Relaxed structures: amorphous Si11S50Te39

A learned potential made each cell by melting and quenching, and DFT then relaxed it at 0 K.

A cell of the glass, with its volume free (50 S, 11 Si and 39 Te atoms), relaxed in r2SCAN+rVV10:
100
Lattice="14.5896 0 0 0 14.5896 0 0 0 14.5896" pbc="T T T"
Si 12.299 2.943 0.42
Si 0.162 1.91 0.642
S 14.2 3.946 0.615
S 9.138 9.104 0.632
S 8.362 1.526 0.686
S 5.454 12.071 0.681
S 9.306 12.683 0.717
S 5.256 3.93 0.904
Si 10.501 4.813 0.955
S 8.544 5.564 1.069
S 1.931 12.72 1.101
Si 2.13 0.244 1.448
S 11.633 6.596 1.352
S 2.917 6.167 1.641
Si 9.671 7.317 1.648
Te 14.117 9.42 1.562
Si 3.889 12.781 1.927
S 5.946 8.795 2.025
S 11.173 3.224 2.216
S 4.027 0.265 2.39
Si 5.797 10.859 2.417
Si 8.006 9.261 2.452
S 0.565 1.107 2.573
Si 4.432 4.941 2.553
Te 7.698 1.012 2.839
S 11.267 11.454 2.771
Te 10.404 13.841 2.849
S 1.474 6.624 3.073
S 1.395 8.645 3.115
S 7.714 11.195 3.296
S 9.113 7.888 3.629
S 4.144 11.485 3.605
S 5.809 5.97 3.836
S 8.131 3.182 3.92
S 3.745 3.481 3.961
Te 0.012 11.81 4.035
S 12.348 10.94 4.38
S 12.893 7.056 4.82
S 13.578 5.12 4.959
Si 5.29 4.374 5.13
S 10.644 14.017 5.367
Te 12.372 1.02 5.545
S 1.634 0.319 5.584
S 6.999 3.109 5.613
S 0.999 2.215 5.677
Te 3.543 8.61 5.761
S 11.006 3.154 5.856
S 13.903 8.114 6.257
S 7.204 8.368 6.257
Te 4.876 13.848 6.263
S 12.543 4.281 6.549
Te 14.55 13.258 6.468
Te 7.577 13.531 6.73
Te 2.719 6.246 6.878
S 4.787 4.962 7.114
S 4.656 1.457 7.215
S 10.206 10.195 7.28
Te 5.395 9.717 7.441
S 1.312 2.946 7.628
Te 8.889 8.089 7.867
S 12.834 7.798 8.003
Te 2.872 11.453 8.301
Si 11.89 9.726 8.443
S 13.319 11.226 8.508
Te 2.702 1.172 8.742
Te 13.414 0.937 8.762
Te 7.559 5.31 8.951
Te 7.931 13.804 9.402
Te 0.562 6.133 9.727
Te 11.919 13.362 9.798
Te 11.332 3.997 9.877
Te 1.704 9.601 10.018
Te 4.212 13.245 10.037
Te 6.022 2.834 10.217
S 11.254 8.96 10.38
Te 7.604 11.241 10.514
Te 2.499 4.354 10.616
Te 5.305 7.03 10.675
Te 9.282 5.747 11.032
Te 0.389 1.164 11.096
S 11.029 0.667 11.414
Te 13.241 5.086 11.45
Te 10.172 10.862 11.481
S 4.695 1.187 11.576
Te 0.263 13.004 11.581
Te 3.744 9.231 11.772
Te 7.342 8.126 12.096
Te 2.878 12.781 12.427
Te 7.497 3.219 12.519
S 9.59 14.462 12.533
Te 13.838 8.728 12.591
Te 2.473 5.18 13.23
Te 6.196 1.002 13.576
Te 5.205 5.631 13.623
S 10.988 3.925 13.657
S 10.579 13.075 13.842
S 12.424 9.964 13.957
S 1.961 1.396 14.241
S 0.908 8.518 14.375
S 12.945 1.011 14.498

A cell of the glass, with its volume free (50 S, 11 Si and 39 Te atoms), relaxed in r2SCAN+rVV10:
100
Lattice="14.4937 0 0 0 14.4937 0 0 0 14.4937" pbc="T T T"
Te 14.169 8.985 0.115
S 9.318 1.372 0.202
S 6.828 10.587 0.164
S 6.147 0.977 0.404
S 2.937 1.697 0.63
Te 9.861 8.305 0.619
Si 5.795 8.838 0.834
Si 11.186 1.718 1.204
Te 1.233 5.107 1.475
Si 7.767 1.709 1.579
Te 13.421 11.13 1.555
Si 4.51 0.879 1.788
S 3.941 8.998 1.91
S 12.121 14.466 1.919
S 10.461 6.371 1.954
S 4.366 13.249 2.039
Te 1.142 2.439 2.072
S 7.337 3.688 2.239
S 7.043 8.236 2.469
S 11.101 3.076 2.838
Te 2.11 12.995 2.904
S 7.855 0.732 3.486
S 5.025 5.936 3.482
Si 5.138 8.105 3.466
S 4.584 1.936 3.671
Te 9.88 10.517 3.676
Si 11.26 7.156 3.784
Si 6.673 2.471 3.874
S 11.853 9.186 3.869
S 13.147 6.254 4.037
S 1.153 9.458 4.48
Te 11.334 1.33 4.56
S 1.954 5.5 4.619
S 14.009 12.507 4.683
S 3.925 5.263 5.075
S 9.666 6.531 5.078
S 4.917 9.098 5.296
Te 3.146 13.621 5.399
S 6.875 3.445 5.743
Si 0.538 11.027 5.748
Te 1.317 1.539 5.972
S 10.344 11.367 5.955
S 9.048 12.97 6.048
Te 1.745 7.517 6.13
Te 7.204 8.274 6.227
S 10.368 2.694 6.312
Te 13.688 3.781 6.267
Te 13.358 6.721 6.569
Te 12.62 13.704 6.732
S 9.824 7.615 6.888
S 2.121 12.007 6.885
Te 8.177 1.797 6.983
S 13.783 10.101 7.226
S 0.21 0.311 7.636
Te 5.189 0.84 8.155
Te 10.844 5.581 8.181
S 2.088 5.754 8.259
Te 5.589 12.58 8.291
Te 8.32 12.744 8.345
Te 3.005 9.397 8.424
S 11.053 0.349 8.453
Te 6.492 9.109 8.803
Te 13.05 3.471 8.905
Te 13.056 11.794 8.86
Te 4.199 6.993 9.029
Te 14.319 6.203 9.469
Te 8.998 8.381 9.873
S 11.666 6.911 9.988
Te 0.785 8.962 10.192
S 11.098 13.726 10.179
S 2.29 1.873 10.396
Te 6.316 1.181 10.706
S 2.194 12.42 10.702
S 8.23 4.628 10.877
Te 0.004 1.287 11.154
Te 9.688 2.394 11.163
Te 5.776 3.76 11.259
S 7.86 11.893 11.578
S 11.598 0.544 11.673
S 4.694 10.049 11.836
S 3.14 2.891 11.948
Te 2.504 5.359 11.903
S 1.967 8.165 11.992
S 13.432 11.674 12.01
Te 9.75 10.366 12.075
Si 3.484 11.755 12.273
S 6.823 7.517 12.418
Si 0.833 12.549 12.363
Te 11.407 4.057 12.634
Si 6.18 11.303 12.732
Te 8.693 5.987 12.93
S 5.017 13.087 12.867
S 0.696 0.034 13.135
Te 11.904 8.066 13.285
Te 0.263 5.019 13.419
S 2.046 11.523 13.826
S 5.392 7.296 13.904
S 12.463 2.442 14.135
S 10.216 12.05 14.131
Te 12.366 12.983 14.1

A cell of the glass, with its volume free (50 S, 11 Si and 39 Te atoms), relaxed in r2SCAN+rVV10:
100
Lattice="14.5546 0 0 0 14.5546 0 0 0 14.5546" pbc="T T T"
Te 6.03 1.262 0.25
Te 6.526 5.677 0.345
S 2.685 8.786 0.344
S 8.167 10.841 0.281
Te 1.378 4.756 0.609
Te 12.587 13.932 0.584
Te 1.797 12.549 0.801
Te 0.356 2.248 0.994
S 12.297 4.602 1.008
S 10.094 13.728 0.968
S 4.194 2.43 1.269
S 11.492 10.366 1.316
Si 9.807 11.681 1.381
S 13.622 7.834 1.695
Te 4.453 11.575 1.745
S 7.282 3.95 2.141
S 10.613 4.488 2.065
Te 2.535 0.853 2.261
Te 4.257 6.456 2.388
Te 14.022 5.746 2.529
S 10.477 2.507 2.763
S 13.312 12.61 2.802
Te 6.195 8.392 2.945
Te 0.908 9.517 3.113
Te 5.455 13.776 3.067
Si 10.736 9.859 3.251
S 9.176 11.316 3.383
S 9.949 7.908 3.516
S 7.027 4.649 4.002
Te 2.03 7.223 4.096
Te 0.167 13.916 4.196
S 13.555 1.499 4.355
Te 2.084 3.684 4.593
Te 2.731 11.139 4.587
Si 9.631 2.861 4.697
S 12.213 9.893 4.771
S 8.001 1.47 4.909
S 8.911 4.867 4.89
S 10.874 14.054 4.897
Si 11.271 7.988 5.224
S 12.309 6.232 5.409
Te 5.591 8.987 5.526
S 4.875 13.688 5.515
Si 12.1 0.986 5.819
Te 4.245 2.607 5.821
Si 9.065 14.471 5.928
S 3.313 0.325 5.954
S 7.878 12.704 5.963
S 11.016 2.768 6.324
Te 0.274 3.949 6.656
S 6.497 7.017 6.781
S 1.79 10.274 6.758
Te 0.332 6.687 6.896
S 10.436 8.808 7.035
Te 3.124 6.684 7.343
S 0.302 11.473 7.497
S 12.91 0.122 7.589
Te 7.043 3.677 7.89
S 9.221 0.258 8.035
Si 7.972 13.087 8.046
S 9.563 7.255 8.085
S 7.599 7.758 8.328
S 1.212 13.011 8.478
Te 4.141 10.393 8.756
S 8.652 11.365 9.069
S 6.138 13.448 9.085
Te 12.785 1.947 9.207
Te 4.748 3.074 9.452
S 3.345 6.633 9.744
Te 8.371 4.474 10.117
Te 2.265 8.802 10.176
S 12.241 9.254 10.267
Si 6.974 11.883 10.288
Te 0.802 1.769 10.359
S 12.08 5.871 10.398
Te 1.989 12.029 10.565
Te 0.739 4.582 10.835
S 5.613 10.352 10.761
Te 10.589 0.966 11.505
S 12.929 4.376 11.529
Si 12.883 7.579 11.461
Te 6.058 3.978 11.659
S 8.848 9.252 11.762
S 0.352 7.262 11.872
S 14.511 12.521 11.947
Si 10.978 9.518 11.964
S 7.632 12.704 12.141
Te 3.272 2.534 12.249
Te 4.635 0.171 12.677
S 10.955 11.536 12.662
Si 8.867 11.105 12.846
S 8.566 1.637 12.918
S 12.167 1.261 13.172
Te 3.786 7.457 13.178
S 11.794 8.031 13.248
Te 0.675 14.362 13.34
Te 8.974 5.333 13.385
S 6.031 7.917 13.508
Te 1.163 10.293 13.685
S 9.329 3.023 14.144

A cell of the glass, with its volume free (50 S, 11 Si and 39 Te atoms), relaxed in r2SCAN+rVV10:
100
Lattice="14.5287 0 0 0 14.5287 0 0 0 14.5287" pbc="T T T"
S 0.36 13.292 0.042
Te 11.885 11.48 0.148
S 6.958 7.704 0.163
Te 8.083 12.156 0.648
Te 4.737 1.155 0.777
S 12.432 5.92 0.89
S 8.468 6.56 0.913
Te 4.516 11.174 0.912
Te 1.719 0.655 1.124
Te 10.683 9.095 1.127
Te 7.295 2.387 1.407
Te 4.472 4.749 1.401
Te 4.908 7.506 1.509
S 9.519 14.017 1.539
Te 13.386 7.924 1.897
Te 2.127 11.759 2.5
Te 1.077 5.945 2.616
S 8.468 0.55 2.82
S 10.808 3.442 2.822
Si 12.184 5.099 2.816
Te 6.267 12.258 2.884
S 13.014 14.168 3.003
Te 1.989 8.817 3.197
S 12.419 12.23 3.185
Te 9.739 10.167 3.569
S 14.015 4.423 3.675
Te 7.507 8.532 3.911
S 11.077 6.402 4.135
S 5.224 2.009 4.304
Si 10.121 4.555 4.536
Te 11.77 0.894 4.746
Te 14.39 11.743 4.699
Te 3.912 12.984 4.664
S 8.037 4.604 4.922
S 3.481 9.143 5.107
S 4.267 5.363 5.386
Te 13.982 9.121 5.436
Si 4.322 3.252 5.765
Si 6.216 1.222 6.07
S 8.33 1.339 6.223
S 2.262 2.986 6.222
S 5.93 13.68 6.205
S 10.814 3.64 6.341
Te 2.637 11.026 6.339
S 11.676 13.721 6.476
Si 8.716 3.418 6.611
Te 7.398 8.064 6.618
Si 2.592 5.04 6.717
S 0.745 6.058 6.771
S 0.548 14.519 6.988
Te 10.61 8.807 7.138
Te 8.475 11.996 7.324
S 5.449 2.64 7.474
Te 6.257 10.383 7.548
S 12.949 9.392 7.566
Si 13.155 14.365 7.876
S 8.079 4.274 8.507
S 3.521 13.73 8.531
S 9.824 10.495 8.648
S 12.756 1.758 8.68
S 3.307 5.514 8.68
S 9.525 5.677 8.791
Si 1.322 6.257 8.851
Si 1.495 14.137 8.871
Te 10.412 1.245 9.101
S 13.118 12.882 9.449
S 0.908 8.216 9.529
S 0.599 12.311 9.549
S 6.28 0.324 9.895
S 1.276 1.259 10.241
S 12.027 7.422 10.243
S 4.08 8.434 10.219
Si 4.24 0.192 10.334
S 3.194 2.071 10.278
S 0.233 5.128 10.283
S 7.094 7.161 10.473
Te 11.15 4.886 10.565
Si 14.018 7.109 10.719
Te 3.901 10.754 10.896
S 10.051 2.626 11.011
S 5.284 7.357 11.448
S 6.292 3.177 11.5
Te 7.033 11.33 11.601
Te 9.564 12.557 11.573
Te 8.905 8.072 11.795
Te 7.468 0.991 12.111
S 3.59 13.66 12.052
S 11.269 11.009 12.39
S 14.128 7.636 12.78
S 14.319 13.955 12.762
Te 12.124 0.433 12.869
S 6.238 4.536 12.935
Te 9.586 5.78 13.094
Te 2.172 10.428 13.146
Te 1.945 7.732 13.4
Te 5.844 13.307 13.483
S 4.23 4.641 13.551
Te 1.125 2.51 13.687
Te 12.993 2.952 13.869
S 8.733 2.149 14.092

A cell of the glass, with its volume free (50 S, 11 Si and 39 Te atoms), relaxed in r2SCAN+rVV10:
100
Lattice="14.5032 0 0 0 14.5032 0 0 0 14.5032" pbc="T T T"
S 9.036 1.702 0.008
Te 1.132 1.877 0.002
S 8.559 5.31 0.592
Si 7.185 0.975 0.759
S 0.608 12.924 0.855
Si 0.589 10.789 0.995
Si 8.476 3.32 1.291
Te 3.151 5.928 1.443
S 5.441 11.23 1.382
S 0.879 6.763 1.466
S 11.931 6.094 1.604
Te 9.521 10.826 1.579
S 6.468 2.729 1.734
S 3.994 0.03 1.885
Te 11.593 13.419 1.889
Te 12.722 1.542 2.203
Si 9.964 5.487 2.225
S 7.512 13.913 2.169
Si 5.518 13.13 2.352
S 9.914 3.434 2.853
S 3.009 4.016 2.915
S 0.489 1.332 2.986
S 0.833 10.456 3.048
Te 11.551 9.868 3.154
S 5.869 6.379 3.342
Te 0.335 8.053 3.397
Si 5.35 10.601 3.431
S 3.847 9.14 3.725
S 9.363 6.74 3.782
S 7.03 9.584 4.246
S 5.11 12.515 4.348
Si 5.522 8.088 4.532
Te 10.358 0.293 4.729
Te 7.406 5.272 4.833
S 0.308 2.031 4.945
S 3.389 4.556 4.893
Te 6.736 1.301 5.368
S 5.156 3.844 5.618
Te 10.788 8.799 5.604
S 1.985 13.36 5.72
Te 2.439 1.318 5.8
Te 8.27 13.5 5.913
Te 14.2 12.937 6.113
S 14.274 6.649 6.437
S 5.187 7.578 6.602
Te 11.891 1.706 6.711
S 11.71 10.66 6.85
S 5.087 0.738 7.177
S 4.429 9.403 7.207
S 1.561 7.082 7.252
Te 1.528 9.548 7.525
Te 10.089 4.203 7.652
S 5.44 13.387 7.888
Te 7.92 9.665 8.1
S 11.056 14.368 8.146
Te 1.897 3.234 8.25
Te 12.592 6.984 8.223
S 8.67 6.186 8.263
S 14.245 12.339 8.416
Te 13.312 9.799 8.526
Te 8.542 2.153 8.83
Te 9.116 11.977 8.956
Te 14.279 1.577 9.065
Te 6.105 4.202 9.485
S 4.105 5.772 9.719
Te 5.606 9.804 9.685
Te 9.629 7.599 10.096
Te 6.452 13.867 10.091
Te 0.949 5.181 10.202
Te 11.552 0.336 10.41
S 4.533 0.903 10.423
Te 2.602 8.808 10.587
Te 13.219 3.606 10.694
S 9.639 1.91 10.931
S 5.348 2.572 11.169
Te 10.373 10.821 11.202
S 0.347 8.446 11.547
Te 7.122 6.318 11.617
Si 3.878 5.875 11.856
S 0.439 11.851 11.862
S 10.255 6.058 11.984
S 6.607 10.465 11.986
S 2.072 4.832 12.355
S 12.342 6.118 12.361
S 3.791 7.886 12.533
S 0.369 0.552 12.631
S 5.481 5.127 13.044
Si 0.478 10.007 12.96
Te 9.179 12.557 12.96
S 3.337 13.144 13.105
Si 1.206 13.212 13.321
Te 6.958 8.607 13.477
S 6.147 0.193 13.577
Te 11.695 13.531 13.615
S 3.427 2.193 13.812
Si 4.123 0.243 14.262
Te 12.479 4.621 14.256
Te 9.648 8.694 14.256
S 2.147 9.984 14.287
S 13.429 9.91 14.448
